Relaxed crystal structures

LaY2Pt (Pnma), no spin, relaxed in r2SCAN:
{"group": "Pnma", "cell": {"a": 7.211, "b": 9.821, "c": 6.652}, "sites": [["La", "4c", 0.0263, 0.25, 0.1382], ["Y", "8d", 0.1693, 0.0651, 0.6767], ["Pt", "4c", 0.3797, 0.25, 0.9319]]}

Y3Pt (Pnma), no spin, relaxed in r2SCAN:
{"group": "Pnma", "cell": {"a": 7.052, "b": 9.717, "c": 6.525}, "sites": [["Y", "4c", 0.0288, 0.25, 0.1344], ["Y", "8d", 0.1762, 0.0639, 0.6841], ["Pt", "4c", 0.3884, 0.25, 0.9522]]}

La2NiGa (Amm2), no spin, relaxed in r2SCAN:
{"group": "Amm2", "cell": {"a": 4.32, "b": 4.736, "c": 9.804}, "sites": [["La", "2a", 0, 0, 0.135], ["La", "2b", 0.5, 0, 0.83], ["Ni", "2a", 0, 0, 0.4136], ["Ga", "2b", 0.5, 0, 0.5224]]}

LaPt2Ga5 (Immm), relaxed in r2SCAN:
{"group": "Immm", "cell": {"a": 4.159, "b": 7.187, "c": 9.969}, "sites": [["La", "2a", 0, 0, 0], ["Pt", "4j", 0.5, 0, 0.2598], ["Ga", "2d", 0.5, 0, 0.5], ["Ga", "8l", 0, 0.1914, 0.3546]]}

LaOsSi2 (P21/m), relaxed in r2SCAN:
{"group": "P2_1/m", "cell": {"a": 4.522, "b": 4.199, "c": 8.337, "beta": 102.71}, "sites": [["La", "2e", 0.0957, 0.25, 0.2028], ["Os", "2e", 0.381, 0.25, 0.6118], ["Si", "2e", 0.4593, 0.25, 0.9054], ["Si", "2e", 0.8297, 0.25, 0.503]]}

La2PdGa (P21/m), no spin, relaxed in r2SCAN:
{"group": "P2_1/m", "cell": {"a": 5.567, "b": 4.577, "c": 8.576, "beta": 101.34}, "sites": [["La", "2e", 0.2183, 0.25, 0.4389], ["La", "2e", 0.721, 0.25, 0.9152], ["Pd", "2e", 0.1559, 0.25, 0.7926], ["Ga", "2e", 0.6637, 0.25, 0.2725]]}
